Relaxed structures from a DFT study of the reaction Si-O + H2O → Si-OH + H-O of one molecule with one Si-O bond in amorphous SiOCN with 11% H (modelled as Si40O40N18C10H14)

They can include metastable forms, forms that only their symmetry keeps from distorting, and reference structures, such as a clean host or a free molecule. Many lattices were held, and may come from another functional. Learned potentials proposed many of the starting structures, and made any amorphous part.

A cell of the film with the gas or its products, at a minimum along the reaction's path (10 C, 16 H, 18 N, 41 O and 40 Si atoms), relaxed in r2SCAN+rVV10:
125
Lattice="11.8071 -0.0246 -0.1788 -0.0242 11.4162 0.0065 -0.1796 0.0069 11.4107" pbc="T T T"
O 10.595 7.429 -0.106
Si 10.044 10.152 -0.085
Si 5.263 6.257 0.022
O 5.927 7.779 -0.036
C 0.719 0.799 0.101
C 2.21 3.471 0.055
Si 9.023 7.61 0.279
H 6.854 2.797 0.387
Si 7.757 4.905 0.355
C 3.355 6.599 0.39
Si 10.784 3.976 0.49
H 3.826 10.623 0.6
N 1.542 9.379 0.675
C 4.279 9.636 0.681
O 4.173 1.498 0.939
Si 1.238 2.336 1.133
N 6.207 5.21 1.087
H 5.954 1.818 1.246
Si 2.954 8.435 1.167
O 6.549 2.595 1.317
Si 2.716 5.05 1.278
C 9.224 4.431 1.385
H 5.129 9.68 1.373
N 10.829 9.995 1.437
Si 0.658 10.666 1.426
O 11.734 3.113 1.535
H 9.034 3.517 1.963
O 4.021 4.395 1.98
N 9.139 7.718 1.979
H 9.367 5.247 2.107
Si 5.579 3.961 2.296
O 2.208 2.154 2.448
Si 3.777 1.669 2.527
H 8.288 7.904 2.504
Si 10.478 8.68 2.503
H 0.632 5.007 2.748
O 2.683 8.114 2.737
C 1.625 5.457 2.793
O -0.002 7.787 2.823
O 1.148 11.043 2.939
O 4.964 2.546 3.118
Si 1.439 7.224 3.31
O 3.678 0.3 3.381
H 8.498 1.782 3.619
H 2.153 4.917 3.595
N 6.526 4.337 3.658
H 6.937 5.266 3.695
O 9.989 9.189 3.97
H 9.37 3.243 4.065
Si 2.239 11.394 4.147
C 8.698 2.467 4.457
H 1.594 2.247 4.652
O 10.392 0.229 4.921
Si 7.123 3.354 4.944
O 1.478 7.535 4.919
O 2.496 10.019 4.965
Si 10.437 10.061 5.245
C 1.681 1.352 5.284
H 0.639 1.079 5.487
Si 9.608 1.456 5.691
O 6.11 2.333 5.728
H 8.808 7.634 5.683
Si 1.55 8.955 5.71
O 0.096 9.631 5.863
O 7.55 4.47 6.014
H 0.707 6.3 6.155
N 8.063 7.154 6.179
O 9.419 9.748 6.464
O 10.746 2.229 6.581
O 9.965 5.123 6.639
O 8.52 0.751 6.685
Si 8.406 5.566 6.768
Si 2.36 1.973 6.932
N 6.775 9.826 6.945
O 2.342 3.604 7.048
N 0.75 5.741 6.999
O 3.933 1.661 7.075
O 5.565 7.393 7.135
Si 7.017 8.118 7.146
Si 5.498 2.02 7.19
O 2.089 8.653 7.179
Si 8.287 10.657 7.21
O 3.577 5.916 7.29
Si 2.205 5.118 7.61
Si 11.196 5.214 7.691
O 4.029 10.343 7.789
O 6.071 0.693 7.931
Si 11.538 2.167 8.005
Si 5.612 10.559 8.07
N 1.275 1.401 8.215
O 5.875 3.264 8.158
O 7.956 5.42 8.318
Si 4.595 6.741 8.272
Si 2.865 9.366 8.398
N -0.056 3.801 8.756
O 10.664 6.277 8.826
N 7.565 7.974 8.792
O 8.461 10.559 8.823
O 10.682 1.201 8.993
N 2.102 5.325 9.339
C 3.7 8.025 9.324
Si 7.312 6.427 9.413
N 1.753 10.237 9.42
Si 5.838 3.975 9.598
C 5.533 5.779 9.595
Si 1.65 0.523 9.71
Si 7.609 9.44 9.667
N 5.945 9.964 9.676
O 3.124 1.155 10.021
Si 0.983 4.282 10.14
Si 2.45 6.851 10.111
N 0.893 7.602 10.136
O 11.048 9.825 10.209
Si 11.318 6.604 10.277
O 4.713 3.194 10.468
Si 0.768 9.265 10.474
Si 10.633 1.282 10.614
O 7.208 3.779 10.559
Si 4.866 8.937 10.566
O 10.16 2.807 10.871
N 8.052 6.326 10.945
Si 3.473 2.37 11.036
N 8.466 9.195 11.113
O 9.472 0.302 11.156
N -0.159 5.118 11.208

A cell of the film with the gas or its products, at a minimum along the reaction's path (10 C, 16 H, 18 N, 41 O and 40 Si atoms), relaxed in r2SCAN+rVV10:
125
Lattice="11.8071 -0.0246 -0.1788 -0.0242 11.4162 0.0065 -0.1796 0.0069 11.4107" pbc="T T T"
O 10.564 7.407 -0.109
Si 10.037 10.152 -0.074
Si 5.207 6.233 -0.009
O 5.886 7.749 -0.026
C 0.73 0.825 0.077
C 2.248 3.51 0.077
Si 9.001 7.584 0.32
Si 7.705 4.781 0.371
C 3.317 6.61 0.382
Si 10.769 3.962 0.501
H 8.121 1.185 0.622
H 3.826 10.625 0.584
N 1.532 9.381 0.671
C 4.272 9.637 0.678
O 4.071 1.343 0.805
H 6.638 1.449 0.977
Si 1.273 2.364 1.128
N 6.101 5.113 1.077
Si 2.949 8.445 1.161
O 7.541 1.569 1.302
C 9.193 4.379 1.41
Si 2.639 5.144 1.358
H 5.126 9.685 1.365
N 10.836 10.053 1.443
Si 0.68 10.699 1.403
O 11.751 3.108 1.531
H 9.033 3.45 1.971
N 9.163 7.738 2.013
H 9.311 5.199 2.132
Si 3.863 1.692 2.374
O 2.303 2.233 2.418
O 3.86 4.804 2.409
H 0.319 5.423 2.415
Si 5.398 4.286 2.455
Si 10.452 8.768 2.533
O 5.123 2.665 2.635
H 8.318 7.887 2.56
C 1.361 5.56 2.697
O 2.696 8.12 2.733
O 0.01 7.967 2.925
O 1.26 11.124 2.871
Si 1.423 7.297 3.333
O 3.79 0.462 3.421
H 1.573 4.831 3.49
H 8.39 1.84 3.62
N 6.375 4.485 3.82
H 6.695 5.429 4.03
O 9.896 9.288 3.969
Si 2.334 0.078 4.106
H 9.287 3.286 4.078
C 8.609 2.512 4.465
H 1.66 2.338 4.608
O 10.355 0.299 4.921
O 1.545 7.587 4.938
O 2.542 10.106 4.931
Si 7.055 3.397 4.994
C 1.681 1.431 5.226
Si 10.424 10.131 5.234
H 0.623 1.178 5.366
Si 9.538 1.5 5.693
O 6.018 2.347 5.705
Si 1.579 9.042 5.67
O 0.113 9.707 5.746
H 8.841 7.62 5.765
O 7.505 4.454 6.113
H 0.717 6.361 6.19
N 8.07 7.138 6.22
O 9.47 9.786 6.499
O 10.673 2.278 6.584
O 8.483 0.756 6.697
O 9.951 5.101 6.651
Si 8.401 5.551 6.827
Si 2.326 1.975 6.908
O 3.888 1.605 7.048
N 0.743 5.717 6.973
N 6.798 9.809 6.973
O 2.366 3.599 7.083
Si 5.442 2.002 7.185
O 5.571 7.388 7.157
Si 7.026 8.102 7.19
O 2.059 8.737 7.159
Si 8.3 10.658 7.234
O 3.561 5.935 7.281
Si 2.2 5.12 7.607
Si 11.197 5.202 7.685
O 4.042 10.333 7.794
O 6.053 0.689 7.92
Si 11.501 2.17 7.983
N 1.211 1.365 8.14
O 5.806 3.25 8.149
Si 5.621 10.55 8.082
Si 4.583 6.736 8.278
O 7.978 5.416 8.381
Si 2.859 9.381 8.396
N -0.046 3.792 8.754
O 10.665 6.275 8.81
N 7.559 7.95 8.842
O 8.462 10.547 8.85
O 10.657 1.205 8.984
N 2.088 5.34 9.333
C 3.679 8.027 9.319
N 1.75 10.248 9.424
Si 7.298 6.401 9.477
Si 5.835 3.943 9.603
C 5.506 5.757 9.596
Si 1.623 0.54 9.659
Si 7.606 9.427 9.695
N 5.944 9.955 9.691
O 3.078 1.243 9.881
Si 0.987 4.291 10.148
Si 2.423 6.862 10.103
N 0.866 7.61 10.131
O 11.036 9.833 10.216
Si 11.296 6.597 10.27
O 4.729 3.179 10.501
O 7.214 3.786 10.503
Si 0.757 9.273 10.472
Si 10.637 1.289 10.604
Si 4.853 8.928 10.57
O 10.144 2.8 10.877
Si 3.465 2.359 10.986
N 7.98 6.293 11.043
O 9.464 0.307 11.143
N 8.46 9.185 11.146
N -0.182 5.107 11.196

A cell of the film after the reaction (10 C, 16 H, 18 N, 41 O and 40 Si atoms), relaxed in r2SCAN+rVV10:
125
Lattice="11.8071 -0.0246 -0.1788 -0.0242 11.4162 0.0065 -0.1796 0.0069 11.4107" pbc="T T T"
Si 5.32 6.323 -0.072
C 0.727 0.794 0.052
C 2.25 3.476 0.058
Si 9.057 7.595 0.213
Si 7.805 4.864 0.269
Si 10.796 3.979 0.424
C 3.424 6.592 0.357
N 1.572 9.378 0.643
C 4.308 9.651 0.63
H 3.85 10.637 0.571
N 6.298 5.367 1.011
O 4.259 1.657 1.072
H 6.157 2.245 1.144
Si 1.219 2.328 1.078
Si 2.991 8.443 1.133
C 9.25 4.427 1.324
Si 2.819 5.026 1.266
H 5.168 9.696 1.309
N 10.839 9.971 1.372
Si 0.66 10.646 1.394
O 11.73 3.119 1.479
O 6.53 2.821 1.823
H 9.059 3.506 1.886
N 9.169 7.697 1.912
O 4.143 4.334 1.964
H 9.388 5.246 2.043
Si 5.762 4.229 2.192
O 2.105 2.07 2.42
H 8.317 7.838 2.449
Si 10.502 8.654 2.441
Si 3.663 1.633 2.589
H 0.755 4.931 2.728
O 2.71 8.107 2.7
C 1.723 5.436 2.775
O 0.026 7.759 2.768
O 1.087 10.969 2.942
O 3.62 0.145 3.234
Si 1.468 7.205 3.266
H 8.543 1.835 3.548
H 2.27 4.938 3.592
O 4.368 2.551 3.7
N 6.418 4.452 3.749
O 10.012 9.176 3.904
H 9.421 3.284 4.016
Si 2.225 11.306 4.106
H 6.317 5.373 4.174
H 4.874 2.158 4.433
C 8.738 2.51 4.395
H 1.554 2.164 4.633
O 10.404 0.233 4.848
Si 7.175 3.402 4.898
O 1.483 7.504 4.881
O 2.52 9.956 4.943
Si 10.451 10.061 5.172
C 1.706 1.277 5.264
H 0.684 0.961 5.508
Si 9.646 1.467 5.633
H 8.792 7.614 5.559
O 6.145 2.331 5.661
Si 1.547 8.916 5.684
O 0.105 9.624 5.808
O 7.584 4.446 6.033
H 0.762 6.258 6.099
N 8.086 7.142 6.116
O 9.43 9.754 6.389
O 10.807 2.206 6.531
O 8.544 0.762 6.615
O 10.016 5.118 6.585
Si 8.462 5.571 6.728
Si 2.404 1.947 6.893
N 6.796 9.826 6.871
O 3.986 1.644 6.988
O 2.395 3.58 7.004
N 0.801 5.713 6.952
O 5.584 7.399 7.069
Si 7.042 8.116 7.082
Si 8.306 10.664 7.141
Si 5.542 2.022 7.154
O 3.616 5.903 7.243
O 2.076 8.638 7.162
Si 2.252 5.094 7.573
Si 11.245 5.202 7.646
O 4.047 10.338 7.726
O 6.114 0.686 7.862
Si 11.596 2.156 7.965
Si 5.634 10.555 7.998
O 5.887 3.263 8.121
N 1.351 1.404 8.215
Si 4.63 6.742 8.219
O 8.021 5.43 8.271
Si 2.884 9.364 8.355
N -0.004 3.79 8.716
N 7.584 7.975 8.725
O 10.72 6.277 8.769
O 8.486 10.557 8.752
O 10.72 1.188 8.931
N 2.151 5.314 9.304
C 3.731 8.026 9.274
Si 7.357 6.425 9.358
N 1.801 10.241 9.397
C 5.571 5.783 9.534
Si 5.873 3.966 9.577
Si 7.633 9.44 9.602
N 5.972 9.982 9.603
Si 1.702 0.525 9.723
O 3.169 1.129 10.134
Si 1.031 4.279 10.113
Si 2.496 6.843 10.077
N 0.941 7.596 10.103
Si 11.358 6.602 10.228
O 11.086 9.815 10.152
Si 0.806 9.261 10.437
O 4.742 3.205 10.459
O 7.246 3.798 10.478
Si 4.89 8.974 10.499
Si 10.648 1.274 10.551
O 10.189 2.804 10.8
N 8.114 6.308 10.87
N 8.495 9.181 11.04
O 9.492 0.286 11.087
Si 3.532 2.39 11.097
N -0.127 5.115 11.157
O 10.457 7.441 11.25
O 5.804 7.842 11.282
Si 9.889 10.144 11.258

A cell of the film with the gas or its products, at a minimum along the reaction's path (10 C, 16 H, 18 N, 41 O and 40 Si atoms), relaxed in r2SCAN+rVV10:
125
Lattice="11.6475 0.0188 0.1176 0.0186 11.5256 -0.0268 0.1177 -0.0266 11.4698" pbc="T T T"
H 5.946 3.289 0.311
O 0.017 4.157 0.264
Si 7.397 5.063 0.411
N 4.052 5.79 0.375
Si 5.201 7.092 0.598
O 11.552 6.908 0.742
O 7.417 9.269 0.726
C 9.263 5.046 0.774
Si 8.029 7.773 0.776
O 0.059 0.734 0.864
Si 8.096 10.743 0.904
Si 10.26 3.427 1.02
N 6.8 6.569 1.025
H 3.63 8.865 0.98
N 6.481 3.683 1.098
Si 11.222 10.748 1.232
H 7.78 2.797 1.464
C 4.369 8.381 1.628
O 8.69 2.541 1.843
Si 3.365 5.131 1.823
O 1.755 5.249 1.789
N 9.619 10.452 1.796
H 5.069 9.166 1.918
O 7.216 0.071 2.03
H 8.721 1.582 1.981
Si 0.678 6.476 2.033
O 3.946 3.64 2.14
N 9.03 7.625 2.142
O 0.673 10.204 2.148
H 0.483 2.811 2.415
Si 9.369 5.95 2.41
Si 5.51 3.344 2.541
C 11.068 3.023 2.744
N 1.664 7.745 2.808
Si 9.496 9.09 2.893
O 5.642 1.802 3.043
Si 3.42 7.671 3.037
O 3.828 6.081 3.05
H 10.675 2.09 3.164
O 8.253 5.147 3.287
C 10.958 5.982 3.288
Si 6.39 0.38 3.413
Si 0.821 9.154 3.351
O 5.365 10.651 3.624
O 5.888 4.338 3.77
N 10.857 8.781 3.891
O 8.242 9.308 3.912
Si 11.163 4.335 4.077
Si 7.009 5.369 4.288
O 6.665 6.972 4.299
H 1.84 4.012 4.473
N 3.894 8.339 4.538
O 1.577 9.956 4.531
Si 10.661 7.237 4.641
H 8.483 0.337 4.685
N 0.97 4.331 4.889
Si 7.702 8.119 4.908
Si 4.948 9.685 4.887
C 7.441 0.556 4.964
H 7.424 1.605 5.294
O 10.054 4.426 5.316
N 9.098 7.099 5.414
O 0.176 6.94 5.606
O 7.501 4.968 5.801
O 2.648 6.149 5.856
C 6.568 9.233 5.909
Si 1.117 5.651 5.967
Si 3.368 7.574 6.033
Si 2.245 10.189 5.971
N 3.933 10.59 5.96
Si 9.046 5.428 6.121
Si 7.073 11.032 6.457
O 1.398 11.389 6.72
O 4.746 7.23 6.779
N 2.351 8.69 6.891
O 5.784 0.22 7.301
Si 5.956 8.184 7.284
H 3.626 2.044 7.423
O 0.677 5.305 7.477
Si 4.553 10.735 7.578
O 8.194 11.045 7.621
N 9.532 5.24 7.754
H 2.229 3.048 7.878
O 6.855 7.061 8.105
Si 1.807 0.573 8.196
C 2.812 2.16 8.154
N 5.318 9.347 8.337
H 8.935 5.764 8.399
Si 11.056 4.981 8.544
Si 2.318 9.13 8.551
C 3.1 10.86 8.717
O 9.523 1.412 8.831
O 0.762 9.228 8.944
Si 8.877 11.44 9.033
O 4.649 5.759 9.077
O 9.993 10.268 9.143
N 11.563 3.473 9.258
Si 6.164 6.335 9.411
C 0.439 0.568 9.515
H 7.332 4.321 9.588
O 3.194 8.24 9.612
Si 10.779 1.996 9.693
O 11 6.004 9.816
Si 4.75 8.795 9.835
Si 11.474 10.362 9.752
Si 3.46 2.346 9.903
O 2.174 4.957 10.081
N 7.139 5.138 10.169
O 4.393 3.594 10.278
Si 3.794 5.109 10.298
O 4.427 1.116 10.374
Si 3.707 11.202 10.411
Si 1.057 3.81 10.47
N 5.737 7.612 10.481
H 6.92 11.208 10.544
C 7.94 0.031 10.717
H 7.85 1.109 10.905
N 2.022 2.431 10.899
O 4.745 10.065 10.867
O 9.201 7.458 11.014
Si 1.277 0.907 11.143
O 10.18 2.294 11.209
Si 10.398 6.318 11.283
O 11.436 9.925 11.308
O 2.469 11.335 11.447

A cell of the film after the reaction (10 C, 16 H, 18 N, 41 O and 40 Si atoms), relaxed in r2SCAN+rVV10:
125
Lattice="11.6475 0.0188 0.1176 0.0186 11.5256 -0.0268 0.1177 -0.0266 11.4698" pbc="T T T"
H 5.962 3.295 0.363
O 11.586 3.978 0.425
N 4.031 5.797 0.418
Si 7.391 5.064 0.472
Si 5.193 7.092 0.633
O 7.438 9.287 0.696
C 9.257 5.071 0.847
O 11.553 6.88 0.783
Si 8.025 7.788 0.795
O 11.623 0.801 0.924
Si 8.081 10.781 0.914
H 3.631 8.87 1.004
N 6.795 6.584 1.063
Si 10.17 3.44 1.228
N 6.488 3.698 1.151
Si 11.18 10.786 1.241
H 8.003 2.674 1.395
O 8.909 2.339 1.579
C 4.366 8.387 1.656
O 1.729 5.237 1.826
N 9.592 10.471 1.809
Si 3.347 5.129 1.865
H 5.069 9.172 1.945
O 7.103 0.035 1.983
Si 0.672 6.483 2.084
O 3.949 3.65 2.184
N 9.021 7.649 2.171
O 0.646 10.263 2.156
Si 9.361 5.982 2.471
H 0.441 2.814 2.555
Si 5.522 3.349 2.576
N 1.652 7.777 2.814
C 11.037 3.059 2.899
Si 9.482 9.122 2.912
O 5.623 1.808 3.081
O 3.794 6.091 3.089
Si 3.408 7.684 3.059
H 10.587 2.148 3.307
Si 0.811 9.195 3.349
Si 6.376 0.379 3.399
O 8.267 5.151 3.35
C 10.953 6.016 3.351
O 5.344 10.655 3.643
O 5.891 4.342 3.815
N 10.85 8.822 3.909
O 8.229 9.328 3.934
Si 11.154 4.38 4.177
Si 7.007 5.377 4.333
O 6.667 6.98 4.313
O 1.593 9.977 4.526
H 1.829 4.058 4.552
N 3.888 8.343 4.559
H 8.481 0.332 4.656
Si 10.659 7.287 4.684
C 7.442 0.541 4.946
Si 7.691 8.135 4.924
Si 4.945 9.686 4.9
N 0.961 4.37 4.978
H 7.42 1.591 5.276
O 10.053 4.485 5.415
N 9.093 7.145 5.458
O 0.181 7 5.648
O 7.491 5.012 5.858
O 2.65 6.162 5.895
C 6.548 9.225 5.918
Si 1.111 5.706 6.026
Si 2.259 10.191 5.97
N 3.944 10.591 5.983
Si 3.375 7.583 6.053
Si 9.029 5.488 6.188
Si 7.069 11.014 6.429
O 1.413 11.393 6.714
O 4.744 7.232 6.811
N 2.352 8.698 6.899
O 5.808 0.215 7.311
Si 5.96 8.178 7.311
H 3.662 2.045 7.439
O 0.671 5.387 7.541
Si 4.576 10.731 7.596
O 8.198 10.942 7.582
N 9.519 5.298 7.821
H 2.257 3.041 7.88
O 6.841 7.045 8.141
Si 1.846 0.56 8.182
C 2.839 2.154 8.16
N 5.339 9.349 8.367
H 8.927 5.803 8.485
O 9.576 1.328 8.62
Si 11.051 5.006 8.579
Si 2.332 9.124 8.558
C 3.116 10.852 8.727
O 0.782 9.196 8.978
Si 8.904 11.386 8.956
O 4.625 5.748 9.126
O 10.013 10.218 9.114
N 11.576 3.462 9.225
C 0.453 0.542 9.465
Si 10.828 1.941 9.461
Si 6.147 6.321 9.451
H 7.327 4.317 9.645
O 3.204 8.23 9.616
Si 11.482 10.336 9.746
Si 3.458 2.339 9.92
O 11.016 5.947 9.904
Si 4.754 8.791 9.859
O 2.13 4.942 10.169
N 7.134 5.138 10.221
O 4.367 3.593 10.322
O 4.414 1.107 10.408
Si 3.761 5.106 10.351
H 7.009 11.025 10.447
Si 3.691 11.194 10.432
Si 1.017 3.77 10.507
N 5.729 7.606 10.513
C 7.958 0.007 10.651
H 7.651 1.057 10.778
O 10.073 2.282 10.932
N 2.008 2.405 10.889
O 4.726 10.059 10.894
O 9.204 7.451 11.04
Si 1.246 0.9 11.12
H 9.453 1.656 11.347
Si 10.383 6.313 11.343
O 11.414 9.958 11.315
O 2.422 11.317 11.439

A cell of the film with the gas or its products, at a minimum along the reaction's path (10 C, 16 H, 18 N, 41 O and 40 Si atoms), relaxed in r2SCAN+rVV10:
125
Lattice="11.2097 -0.1051 0.1623 -0.1026 11.5566 -0.0833 0.1609 -0.0828 11.475" pbc="T T T"
H 6.232 1.841 0.183
Si 4.404 4.384 0.162
Si 5.124 7.093 0.195
C 6.128 0.76 0.372
O 11.188 1.186 0.519
O 10.248 9.088 0.462
Si 3.424 9.295 0.499
Si 0.517 9.863 0.454
Si 8.197 7.242 0.612
N 1.809 8.746 0.636
C 6.667 6.194 0.75
Si 7.898 0.361 0.958
Si 4.317 0.605 0.96
H 0.289 3.753 1.043
O 4.469 8.221 1.146
O 8.786 1.71 1.319
O 3.807 10.651 1.333
H 1.643 8.176 1.467
Si 10.375 1.713 1.792
N 0.017 3.283 1.903
N 4.825 4.278 1.904
O 0.478 10.447 2.004
O 8.825 7.24 2.075
O 4.048 1.72 2.179
O 7.756 10.971 2.212
Si 6.123 5.382 2.301
N 7.594 4.671 2.858
Si 4.463 3.051 3.117
Si 8.723 5.984 3.089
N 10.467 0.772 3.212
O 10.136 5.283 3.173
Si 11.156 4.081 3.478
O 5.771 6.509 3.458
Si 10.855 10.74 3.495
O 6.849 8.947 3.588
Si 7.879 10.198 3.627
O 5.918 2.825 3.86
O 1.115 5.109 3.942
H 0.744 7.997 3.9
N 9.521 9.663 3.895
O 8.368 2.1 3.958
Si 7.418 3.411 4.018
Si 6.656 7.541 4.381
Si 9.835 1.669 4.499
H 2.32 3.107 4.478
O 10.725 3.019 4.641
C 8.403 6.9 4.595
C 3.365 3.343 4.72
O 0.543 10.96 4.741
C 0.252 7.756 4.854
O 7.383 11.076 4.944
Si 9.656 8.257 4.951
H 3.698 2.444 5.274
Si 0.583 5.961 5.279
N 7.869 4.087 5.521
H 4.877 11.432 5.478
H 0.738 8.404 5.599
Si 8.683 5.59 5.8
O 5.854 7.847 5.753
N 9.776 0.668 5.881
O 4.089 6.004 6.02
O 4.595 0.484 6.209
Si 3.166 4.659 6.18
N 10.344 5.292 6.206
Si 8.195 0.233 6.319
O 1.723 5.463 6.323
Si 11.278 -0.064 6.391
O 9.14 8.7 6.448
H 5.346 1.015 6.518
O 7.371 1.614 6.665
O 0.791 1.347 6.844
Si 4.819 7.216 6.83
Si 7.76 3.185 6.97
O 7.921 6.161 7.08
O 0.019 10.478 7.331
O 8.229 10.852 7.548
O 3.326 3.877 7.642
O 4.093 8.465 7.57
H 3.461 11.364 7.649
Si 10.491 4.524 7.74
H 1.557 7.676 7.829
N 9.182 3.419 7.92
N 6.551 3.917 7.948
Si 8.604 9.283 7.856
O 0.546 3.698 7.997
O 5.485 6.392 8.037
Si 6.867 5.596 8.151
Si 0.601 2.097 8.29
O 7.162 8.766 8.457
N 3.109 10.894 8.488
C 1.613 8.347 8.692
Si 0.274 9.609 8.748
O 10.536 5.756 8.834
Si 3.249 9.22 8.769
O 4.765 2.143 9.003
Si 3.307 2.943 9.009
N 2.057 1.756 9.084
C 9.78 8.739 9.21
Si 6.151 2.92 9.287
O 7.501 1.967 9.447
N 10.408 1.579 9.476
Si 9.009 2.652 9.486
C 7.737 6.223 9.588
Si 9.525 6.769 9.585
H 1.462 7.728 9.59
Si 2.481 0.246 9.839
Si 7.018 7.899 9.817
O 5.495 7.742 10.246
C 0.753 10.792 10.22
O 3.703 9.391 10.361
Si 10.669 0.375 10.71
N 5.991 3.936 10.66
H 6.255 0.244 10.833
C 3.092 3.632 10.761
N 8.799 3.817 10.773
H 2.392 4.478 10.763
Si 7.406 4.919 10.882
Si 9.247 9.463 10.864
O 3.432 0.694 11.143
H 9.651 4.297 11.064
N 9.043 11.159 11.084
H 2.593 2.794 11.248
O 9.668 6.552 11.227
N 7.842 8.569 11.24
O 4.168 5.879 11.468

A cell of the film after the reaction (10 C, 16 H, 18 N, 41 O and 40 Si atoms), relaxed in r2SCAN+rVV10:
125
Lattice="11.2097 -0.1051 0.1623 -0.1026 11.5566 -0.0833 0.1609 -0.0828 11.475" pbc="T T T"
H 2.214 4.139 0.003
O 3.97 5.777 0.017
H 6.269 1.716 0.13
Si 5.079 6.928 0.124
C 6.2 0.631 0.315
O 0.031 1.124 0.336
Si 4.474 4.244 0.272
O 10.218 8.987 0.447
Si 3.432 9.182 0.418
Si 0.498 9.749 0.425
H 2.652 2.521 0.617
Si 8.142 7.19 0.57
N 1.81 8.65 0.564
C 6.662 6.113 0.698
Si 7.965 0.275 0.926
Si 4.413 0.434 0.916
H 0.439 3.568 0.965
O 4.446 8.079 1.053
O 8.871 1.619 1.281
O 3.88 10.492 1.295
H 1.671 8.044 1.375
Si 10.461 1.602 1.766
N 0.163 3.14 1.846
N 5.053 4.158 1.894
O 8.734 7.224 2.045
O 0.507 10.348 1.975
O 4.214 1.555 2.139
O 7.857 10.902 2.183
Si 6.237 5.322 2.284
O 10.171 5.191 2.707
N 7.667 4.593 2.869
Si 4.609 2.924 3.01
Si 8.802 5.918 3.002
N 10.539 0.701 3.212
H 2.658 4.156 3.233
Si 11.137 4.056 3.322
O 5.884 6.46 3.429
O 6.97 8.878 3.512
Si 10.931 10.668 3.49
Si 7.976 10.137 3.6
O 0.952 5.201 3.842
O 8.394 1.998 3.928
O 5.955 2.725 3.921
N 9.611 9.59 3.893
Si 7.464 3.323 4.012
C 3.246 3.695 4.028
H 0.888 8.007 4.057
Si 6.796 7.491 4.322
Si 9.876 1.622 4.469
H 2.596 2.923 4.477
O 10.676 3.043 4.521
C 8.547 6.796 4.545
O 0.614 10.912 4.74
O 7.488 11.005 4.909
C 0.32 7.728 4.956
Si 9.734 8.192 4.952
Si 0.591 5.912 5.285
N 7.908 3.999 5.513
Si 3.332 4.878 5.53
O 4.016 6.377 5.559
O 6.056 7.878 5.709
Si 8.727 5.501 5.781
H 0.739 8.339 5.767
N 9.846 0.65 5.883
O 1.853 5.328 6.133
Si 0.112 -0.034 6.233
N 10.38 5.215 6.229
Si 8.249 0.174 6.294
O 9.122 8.604 6.419
O 7.41 1.531 6.639
O 3.984 3.896 6.644
Si 4.856 7.292 6.623
O 0.893 1.195 6.941
Si 7.749 3.094 6.957
H 4.919 3.893 6.963
O 7.902 6.08 7.018
O 0.012 10.355 7.293
O 4.166 8.502 7.46
O 8.276 10.777 7.519
H 3.263 11.368 7.604
O 5.395 6.258 7.742
H 1.609 7.601 7.719
Si 10.481 4.425 7.752
Si 8.596 9.198 7.823
N 9.136 3.371 7.94
O 0.538 3.582 7.928
N 6.46 3.821 7.875
Si 6.797 5.531 8.049
H 3.214 4.34 8.055
Si 0.615 2.017 8.338
O 7.141 8.694 8.419
N 3.083 10.848 8.454
C 1.655 8.251 8.599
Si 3.273 9.165 8.678
Si 0.277 9.48 8.706
O 10.528 5.65 8.847
O 3.013 4.292 9.012
O 4.629 2.133 9.149
C 9.772 8.626 9.173
N 1.971 1.671 9.296
Si 6.067 2.852 9.27
O 7.439 1.914 9.396
N 10.377 1.503 9.474
Si 8.965 2.567 9.482
C 7.679 6.127 9.505
Si 9.483 6.668 9.544
H 1.548 7.595 9.476
Si 3.179 2.822 9.655
Si 6.975 7.809 9.765
Si 2.45 0.106 9.871
O 5.445 7.544 10.148
C 0.738 10.649 10.189
O 3.724 9.312 10.277
N 5.969 3.867 10.633
Si 10.678 0.27 10.676
H 6.364 0.117 10.775
N 8.759 3.724 10.772
Si 7.387 4.841 10.835
Si 9.236 9.364 10.821
N 9.058 11.061 11.036
O 3.48 0.493 11.128
H 9.61 4.14 11.147
O 9.59 6.47 11.188
N 7.794 8.503 11.173
C 3.111 3.242 11.434
